Relaxed crystal structures

Fe4Co3Ga (Im-3m), relaxed in r2SCAN:
{"group": "Im-3m", "cell": {"a": 5.746}, "sites": [["Ga", "2a", 0, 0, 0], ["Co", "6b", 0, 0.5, 0.5], ["Fe", "8c", 0.25, 0.25, 0.25]]}
